Relaxed structures: amorphous Ta52Ge48 oxide

A learned potential made each cell by melting and quenching, and DFT then relaxed it at 0 K.

A cell of the glass, with its volume free (Ge15O70Ta16), relaxed in r2SCAN+rVV10:
101
Lattice="11.118 0 0 0 11.118 0 0 0 11.118" pbc="T T T"
O 5.003 4.161 0.012
O 2.642 2.271 0.135
O 7.046 6.004 0.343
O 4.528 0.481 0.358
O 2.312 4.715 0.478
O 6.978 1.639 0.568
O 9.791 5.872 0.746
O 1.664 10.661 0.819
Ge 5.421 5.598 0.875
O 4.498 7.058 1.004
O 0.388 7.741 1.014
Ge 10.264 0.747 1.484
Ta 1.309 3.379 1.54
Ta 5.825 0.692 1.743
O 7.477 10.548 1.676
O 0.54 1.685 2.006
O 2.674 8.521 2.066
O 10.322 10.213 2.08
Ta 0.999 9.451 2.185
O 9.043 1.652 2.304
O 5.065 2.405 2.26
O 0.404 4.889 2.302
O 8.797 7.714 2.439
O 5.052 10.099 2.39
O 6.054 5.082 2.531
Ta 10.493 6.444 2.487
O 6.433 7.867 2.48
Ta 4.414 8.309 2.648
Ge 7.76 9.177 2.657
O 8.764 5.264 2.853
Ge 7.355 6.385 2.968
O 2.313 3.253 3.157
O 0.222 7.974 3.448
Ge 5.916 3.308 3.553
O 6.862 1.65 3.681
O 1.439 10.317 3.815
O 4.38 6.838 3.895
O 3.612 0.907 4.047
Ge 8.633 1.657 3.973
O 7.48 9.49 4.339
Ge 3.186 2.569 4.494
O 10.437 5.985 4.498
O 3.915 9.192 4.515
O 9.604 3.037 4.56
O 7.153 4.048 4.587
O 4.606 3.559 4.683
O 7.618 6.598 4.736
Ge 2.899 10.592 4.753
Ta 8.881 4.734 4.854
O 9.186 0.395 5.05
O 2.054 7.516 5.303
Ta 0.173 7.641 5.546
Ta 3.916 7.348 5.699
O 9.494 8.248 5.676
Ta 7.575 8.293 5.877
O 5.697 7.985 6.02
O 2.469 2.493 6.132
O 2.661 10.876 6.479
O 4.995 1.424 6.642
O 3.831 5.681 6.579
Ge 8.618 0.463 6.716
O 9.098 4.938 6.689
O 0.535 9.218 6.711
O 7.709 1.967 6.774
O 0.209 6.366 6.978
O 7.619 10.127 6.981
Ge 3.311 1.269 7.136
O 5.954 4.155 7.366
Ge 6.165 2.424 7.469
O 3.551 8.247 7.531
O 10.066 0.68 7.733
O 7.718 7.703 7.722
Ge 4.561 4.989 8.011
Ta 10.29 5.258 8.124
Ta 0.061 10.138 8.274
O 11.061 3.607 8.386
O 9.583 9.373 8.525
O 3.397 3.914 8.83
O 3.341 1.103 8.857
Ta 7.596 9.203 8.949
O 8.631 5.263 9.135
O 4.928 6.279 9.127
O 6.02 2.129 9.182
O 0.903 0.655 9.304
Ta 4.018 8.025 9.263
O 5.79 8.825 9.392
O 8.776 2.51 9.492
O 7.604 11.018 9.493
Ta 10.637 2.048 9.632
O 10.689 6.601 9.607
O 0.776 9.147 9.71
Ge 7.429 1.541 10.033
O 2.451 7.053 9.988
O 3.354 9.691 10.014
Ge 0.851 7.55 10.408
O 8.342 8.282 10.474
Ta 2.864 0.292 10.56
Ge 3.376 3.766 10.584
Ta 8.642 6.429 10.583
O 9.939 0.718 10.907
O 0.103 3.115 11.016

A cell of the glass, with its volume free (Ge15O70Ta16), relaxed in r2SCAN+rVV10:
101
Lattice="11.6696 0 0 0 11.6696 0 0 0 11.6696" pbc="T T T"
Ta 7.331 1.476 0.055
O 5.7 2.514 0.115
Ta 3.836 2.982 0.132
O 10.39 9.257 0.309
O 2.73 6.398 0.467
O 11.069 3.664 0.705
O 7.5 9.321 0.845
O 3.011 1.423 0.939
O 8.416 4.441 0.941
O 1.062 10.601 0.91
O 6.267 0.108 1
O 6.164 6.087 1.168
O 8.488 1.95 1.405
O 3.754 4.017 1.71
Ta 0.067 9.094 1.669
Ta 9.809 3.398 1.945
Ge 2.821 5.492 1.932
Ta 6.239 10.235 2.018
O 11.283 7.28 2.098
O 4.318 10.124 2.12
O 1.843 8.656 2.432
O 1.301 5.065 2.672
O 5.676 8.272 2.7
Ge 6.418 6.695 2.818
Ta 3.626 8.52 2.943
O 10.857 10.009 2.949
O 10.571 2.049 3.042
O 3.751 6.6 2.952
O 8.102 7.157 3.046
O 10.189 4.851 3.099
Ge 11.568 5.966 3.233
O 6.931 10.816 3.605
O 6.025 5.574 4.095
O 3.47 0.222 4.467
O 0.25 0.026 4.574
Ge 11.293 1.69 4.569
Ge 8.506 7.639 4.72
O 10.126 8.227 4.659
O 3.726 8.912 4.739
Ge 10.904 10.179 4.732
O 1.226 2.34 4.876
O 7.76 3.524 4.924
O 0.152 6.299 4.915
O 9.346 10.83 5.16
O 7.39 8.8 5.336
Ge 7.105 5.071 5.403
Ge 3.937 10.491 5.505
Ta 7.466 10.737 5.605
Ta 2.174 0.876 5.747
O 8.439 6.16 5.657
O 0.405 9.27 5.664
O 10.181 2.166 5.826
O 7.497 0.992 5.925
Ge 11.402 7.648 6.022
Ge 8.472 2.406 6.089
O 5.55 10.689 6.07
O 2.514 10.726 6.477
O 6.181 5.069 6.878
O 0.646 0.68 6.968
O 3.358 1.631 7.016
O 0.935 7.03 7.186
O 9.99 7.919 7.211
O 7.922 10.463 7.509
O 8.389 3.257 7.64
O 10.788 10.435 8.377
O 5.12 3.016 8.519
Ta 11.662 0.455 8.637
Ta 4.361 1.2 8.598
Ta 5.542 4.812 8.63
O 4.194 6.033 8.632
O 4.009 11.008 8.591
Ge 10.236 8.831 8.671
Ge 1.226 7.445 8.827
O 6.223 0.642 8.949
O 9.882 1.207 8.88
O 2.408 8.754 8.94
O 0.713 2.257 9.075
Ge 9.222 2.812 9.128
Ta 7.294 10.795 9.226
O 1.799 6.084 9.74
O 11.415 7.984 9.66
O 8.752 9.138 9.739
O 5.946 9.616 9.663
O 10.408 3.884 9.827
O 6.994 5.289 9.811
Ta 3.94 9.446 9.785
O 1.312 11.414 9.802
O 3.474 1.586 10.179
O 7.971 2.649 10.347
Ge 3.434 6.154 10.467
O 4.298 7.735 10.593
Ta 0.396 3.129 10.692
O 4.451 4.644 10.672
O 8.088 11.604 10.781
O 2.081 3.735 11.194
O 3.422 10.484 11.216
O 0.484 1.461 11.538
O 8.636 7.041 11.487
Ge 8.81 8.793 11.511
Ta 1.997 0.159 11.562
Ta 7.48 5.616 11.603

A cell of the glass, with its volume free (Ge15O70Ta16), relaxed in r2SCAN+rVV10:
101
Lattice="11.1957 0 0 0 11.1957 0 0 0 11.1957" pbc="T T T"
O 8.837 3.119 0.12
Ta 4.757 8.119 0.081
O 8.475 7.99 0.349
O 1.941 10.056 0.449
Ta 10.049 6.662 0.549
O 4.638 4.068 0.571
O 0.69 7.236 0.559
O 5.548 6.542 0.912
O 6.088 9.262 0.918
O 10.304 4.905 1.042
O 1.766 3.47 1.196
O 5.922 1.739 1.256
Ge 1.154 1.846 1.255
O 3.509 8.183 1.612
Ge 7.591 8.823 1.619
Ta 9.452 3.305 1.938
O 10.75 2.007 1.959
Ge 2.538 10.451 2.046
Ta 5.002 5.171 2.102
O 2.966 5.711 2.251
O 8.505 10.185 2.309
O 1.956 0.874 2.425
O 9.736 7.137 2.378
O 4.246 10.698 2.363
Ge 2.437 4.051 2.7
O 8.164 2.186 2.752
Ge 6.424 2.366 2.811
O 6.495 4.144 2.761
Ta 2.248 7.518 2.984
O 1.574 9.313 2.994
O 7.429 7.87 3.085
O 4.045 3.645 3.177
O 9.67 4.493 3.482
O 0.798 6.391 3.478
O 5.167 6.506 3.575
Ge 10.283 6.115 3.716
O 1.247 3.576 3.898
Ge 4.988 10.978 3.932
O 5.668 1.419 4.076
O 6.407 9.95 4.155
Ta 8.408 10.091 4.21
O 10.235 9.463 4.532
Ta 6.322 7.486 4.647
O 2.907 7.714 4.681
O 8.818 0.505 4.945
O 0.814 0.841 5.039
O 3.767 10.539 5.078
O 9.986 6.52 5.396
O 7.032 5.911 5.46
O 8.006 8.588 5.546
Ta 1.132 2.74 5.575
O 7.925 2.971 5.838
O 5.094 8.228 5.791
Ta 0.117 10.462 5.758
Ge 3.409 8.979 5.89
O 1.641 9.545 6.098
O 2.871 2.154 6.241
O 10.546 2.682 6.21
Ta 6.704 4.275 6.405
O 4.739 4.488 6.435
Ge 9.249 7.695 6.444
O 1.37 4.334 6.608
Ta 9.025 1.584 6.776
O 10.414 0.23 7.146
O 5.764 2.364 7.125
Ge 4.09 3.013 7.125
O 7.57 0.294 7.214
O 10.402 8.829 7.206
O 4.735 11.139 7.628
O 8.354 6.957 7.732
O 3.423 8.769 7.672
Ge 6.173 0.852 8.041
O 7.317 4.703 8.028
O 1.086 6.539 8.122
Ta 0.614 4.659 8.377
O 8.686 2.337 8.491
O 10.001 4.57 8.635
O 1.155 2.804 8.733
Ge 3.749 10.148 8.658
O 3.806 2.852 8.869
O 2.3 0.126 9.001
Ge 10.29 9.125 9.026
O 8.482 9.205 9.139
O 1.067 8.983 9.358
Ta 7.915 7.45 9.526
Ge 2.374 1.926 9.596
Ta 8.349 3.882 9.635
O 6.013 1.064 9.745
O 10.258 7.464 9.812
O 6.114 7.639 9.795
Ta 1.503 7.064 9.928
O 10.533 10.621 9.958
O 6.539 3.6 10.071
O 1.232 5.148 10.14
O 4.284 9.707 10.224
O 3.306 7.18 10.254
Ge 1.069 10.624 10.26
O 8.5 5.752 10.454
O 0.943 1.267 10.796
Ta 5.214 2.457 10.881
O 3.42 1.699 11.004

A cell of the glass, with its volume free (Ge14O68Ta16), relaxed in r2SCAN+rVV10:
98
Lattice="11.18 0 0 0 11.18 0 0 0 11.18" pbc="T T T"
O 7.841 0.45 0.065
O 3.26 7.192 0.132
Ge 6.701 5.525 0.156
O 10.198 9.314 0.21
O 4.046 1.153 0.3
O 1.73 4.781 0.338
O 1.507 10.223 0.602
O 7.699 4.152 0.724
O 5.109 4.895 0.691
O 10.459 3.091 0.752
Ta 10.298 7.222 0.906
Ta 1.151 3.051 1.022
Ta 8.512 10.176 1.129
Ge 9.177 3.988 1.585
O 7.016 6.612 1.609
O 9.865 5.621 1.715
O 0.834 7.253 1.807
O 1.29 1.363 1.953
Ge 4.114 1.539 1.977
O 3.252 3.157 1.963
O 9.536 0.25 2.117
O 9.224 8.334 2.103
Ge 4.918 3.994 2.165
O 5.619 2.349 2.363
O 7.201 9.683 2.418
Ta 1.772 10.704 2.424
O 0.668 4.051 2.732
O 3.505 0.216 2.921
Ta 7.437 7.805 2.9
O 8.697 3.409 3.113
Ge 1.922 7.316 3.175
O 2.317 9 3.167
O 3.412 6.445 3.344
O 5.313 4.779 3.66
O 0.378 10.589 3.723
Ge 10.078 0.323 3.774
O 5.817 7.75 3.871
O 8.423 6.851 4.242
O 10.464 1.908 4.342
O 1.027 6.347 4.4
Ta 0.702 4.51 4.491
O 2.115 3.163 4.709
Ta 4.85 6.363 4.685
O 8.736 10.892 4.727
Ge 9.072 2.948 4.797
O 7.341 2.736 5.018
O 10.054 4.481 5.147
O 4.545 2.446 5.725
O 6.36 5.951 5.94
O 4.115 7.693 5.925
O 3.536 5.248 6.054
Ta 8.375 6.879 6.14
O 7.733 8.723 6.054
Ge 6.227 2.193 6.211
Ta 3.05 3.46 6.3
O 6.589 0.497 6.481
Ta 8.081 10.494 6.491
O 9.547 2.526 6.637
O 0.955 4.25 6.6
O 10.12 7.233 6.598
O 1.592 7.613 6.969
O 8.486 5.065 7.08
O 9.796 10.912 7.118
Ta 10.331 4.284 7.387
Ta 3.375 7.019 7.503
O 6.264 3.3 7.559
O 0.9 1.314 7.731
Ta 6.496 5.144 7.903
O 7.369 7.08 7.998
O 3.043 2.895 8.113
Ta 10.184 1.284 8.238
O 4.743 5.756 8.198
Ta 0.233 7.468 8.309
O 7.587 9.935 8.503
O 10.684 5.717 8.552
O 8.305 1.343 8.727
O 4.04 8.293 8.726
O 10.449 3.14 8.848
O 9.736 8.413 8.796
O 2.064 6.247 8.908
Ge 2.092 1.672 8.956
O 2.904 0.128 9.202
O 1.018 9.09 9.155
O 5.634 0.519 9.315
Ta 8.052 8.079 9.505
Ge 7.32 0.204 9.583
O 6.986 4.95 9.661
O 10.725 0.3 9.825
Ge 4.284 11.138 10.261
O 6.069 7.155 10.429
Ge 4.529 7.999 10.408
Ge 0.344 10.043 10.438
O 1.587 2.276 10.508
O 0.339 7.058 10.517
Ge 1.934 6.243 10.672
O 8.83 6.869 10.77
O 7.528 9.201 10.932
O 4.601 9.62 11.07

A cell of the glass, with its volume free (Ge15O70Ta16), relaxed in r2SCAN+rVV10:
101
Lattice="11.6122 0 0 0 11.6122 0 0 0 11.6122" pbc="T T T"
O 7.491 8.652 0.025
O 10.352 9.229 0.09
Ta 9.175 1.27 0.208
O 5.847 2.678 0.312
Ta 5.609 0.603 0.354
O 0.79 4.253 0.377
O 6.193 6.607 0.404
Ge 10.959 7.607 0.396
O 9.463 6.711 0.526
O 5.509 10.329 0.612
O 4.133 7.982 0.734
O 3.627 0.611 0.807
Ta 5.901 8.552 1.086
O 10.089 2.659 1.224
O 3.588 5.467 1.239
O 0.075 11.042 1.615
Ta 2.148 0.123 1.733
O 1.203 1.801 1.655
O 0.472 7.867 1.685
O 9.22 0.062 1.836
Ta 0.074 3.306 2.011
O 2.448 9.812 2.21
O 5.874 0.914 2.299
O 11.031 5.073 2.614
O 4.605 3.588 2.84
O 6.417 8.445 2.898
O 1.759 4.235 3.126
Ta 3.52 5.126 3.069
Ta 10.217 10.739 3.11
Ta 1.455 8.585 3.204
Ge 5.716 2.307 3.257
O 2.753 0.548 3.487
O 7.299 3.065 3.466
O 2.061 6.639 3.471
O 4.684 6.541 3.681
O 11.187 2.647 3.801
Ge 0.578 5.665 3.798
O 9.315 9.188 3.821
O 0.201 9.881 3.756
O 7.338 5.948 3.967
Ge 6.183 7.274 4.209
O 11.4 7.312 4.188
O 9.984 0.282 4.566
Ge 7.546 4.353 4.601
O 5.151 1.917 4.91
O 2.31 8.823 4.926
Ge 10.116 8.135 5.033
Ge 2.524 0.613 5.193
Ge 10.74 3.635 5.185
O 9.142 4.316 5.235
O 3.717 4.642 5.185
O 0.258 4.946 5.396
O 0.913 0.118 5.63
O 6.456 8.044 5.739
O 2.647 2.229 5.802
Ge 10.976 0.824 5.913
Ta 4.279 3.178 6.033
O 6.455 3.962 6.051
O 8.98 7.352 6.1
O 3.521 11.092 6.102
O 11.125 9 6.234
Ge 2.749 9.529 6.409
O 10.837 2.45 6.478
O 3.78 8.387 7.217
Ta 7.584 7.824 7.41
O 10.42 11.581 7.357
O 6.668 6.131 7.568
Ge 7.077 4.443 7.694
O 1.505 9.929 7.678
O 3.894 3.126 7.947
Ta 10.767 9.84 7.853
O 8.782 4.246 7.997
O 9.083 9.201 7.989
O 6.361 9.138 8.138
Ge 4.727 8.809 8.628
O 6.405 3.224 8.721
O 1.993 1.031 8.762
O 1.193 3.881 8.899
Ge 2.482 2.752 8.967
O 8.165 7.259 9.266
O 3.729 10.166 9.304
Ta 2.022 10.876 9.342
O 0.141 10.065 9.588
Ge 9.051 4.058 9.737
O 4.776 7.584 9.805
O 10.583 4.803 9.94
O 5.15 1.018 10.151
Ta 5.188 3.008 10.236
O 8.975 2.437 10.326
O 2.55 5.94 10.329
O 5.073 4.908 10.377
Ta 0.785 5.126 10.391
O 3.256 2.885 10.51
O 7.852 4.922 10.661
O 0.231 6.982 10.652
O 10.477 0.327 10.881
Ta 7.898 6.832 11.058
Ta 4.169 6.342 11.208
O 1.598 10.971 11.261
Ge 11.417 10.589 11.474
O 7.496 0.51 11.566

A cell of the glass, with its volume free (Ge15O70Ta16), relaxed in r2SCAN+rVV10:
101
Lattice="11.3635 0 0 0 11.3635 0 0 0 11.3635" pbc="T T T"
O 10.77 8.456 0.198
Ta 9.188 9.472 0.433
O 11.342 3.486 0.763
Ge 0.234 5.245 0.822
O 4.141 4.813 1.016
O 1.019 10.928 0.953
Ta 0.583 1.344 1.062
O 10.074 1.461 1.059
O 9.811 5.326 1.068
O 8.561 7.721 1.164
Ta 2.753 9.838 1.246
Ta 9.409 3.306 1.325
O 5.964 2.682 1.524
Ge 5.899 4.581 1.529
O 4.096 8.446 1.621
O 7.717 4.578 1.918
O 6.203 6.445 2.04
O 9.053 10.333 2.094
O 1.009 5.721 2.304
Ta 8.379 6.399 2.368
O 1.535 8.823 2.495
O 3.061 11.058 2.703
O 1.021 1.741 2.834
Ge 5.113 7.682 2.801
Ge 5.334 2.3 3.118
O 9.61 3.083 3.153
O 3.651 2.19 3.328
O 5.562 4.106 3.478
O 9.799 6.087 3.601
O 6.473 1.198 3.798
Ge 0.096 5.604 3.793
O 7.777 7.613 3.782
O 5.494 9.093 3.777
Ge 9.453 10.435 3.822
Ta 2.374 0.927 4.15
O 10.562 9.14 4.14
O 10.115 0.636 4.15
O 4.725 6.654 4.321
Ta 1.145 8.845 4.286
O 0.26 4.113 4.589
O 1.46 10.65 4.639
Ta 10.758 2.368 4.658
O 0.843 6.823 4.808
O 8.011 10.377 4.838
Ge 5.494 5.163 4.909
O 2.99 8.442 4.865
Ge 6.83 0.243 5.237
O 1.041 1.76 5.314
O 7.144 5.503 5.405
Ge 7.615 7.24 5.469
Ta 4.716 8.868 5.566
O 3.548 1.007 5.688
O 5.427 10.722 5.801
O 9.668 2.69 6.142
O 4.771 4.23 6.203
O 6.301 8.061 6.264
O 7.305 1.438 6.43
O 0.707 8.56 6.459
O 8.927 7.381 6.587
O 2.296 5.236 6.705
Ta 0.975 6.586 6.886
O 3.797 9.509 7.131
O 10.792 5.705 7.193
Ta 3.675 0.06 7.326
O 10.356 10.705 7.321
O 1.781 11.099 7.333
Ge 3.84 5.058 7.475
O 4.578 6.658 7.538
Ge 0.565 9.94 7.536
Ta 8.368 2.561 7.583
O 8.685 4.361 8.106
Ta 9.046 6.261 8.15
O 5.287 0.019 8.441
O 7.877 10.537 8.413
O 1.489 7.125 8.573
O 3.111 1.246 8.739
O 9.41 1.513 8.697
O 7.238 6.649 8.734
Ge 9.501 11.103 8.787
O 6.828 2.549 8.862
Ge 5.573 7.148 8.94
O 3.782 4.284 9.046
O 5.442 8.84 9.215
O 0.408 9.437 9.179
O 10.085 7.061 9.395
Ta 6.423 10.395 9.583
O 4.699 6.539 10.316
Ta 0.689 7.872 10.257
Ge 3.287 1.242 10.459
O 9.805 10.762 10.46
Ge 4.458 4.82 10.616
Ta 6.48 2.347 10.671
O 4.514 2.484 10.736
O 0.949 5.979 10.841
O 6.462 0.476 10.885
O 7.55 9.405 10.887
O 6.2 4.415 10.988
O 1.833 1.952 11.123
O 2.107 8.616 11.166
O 8.203 2.787 11.322
O 3.59 11.048 11.251
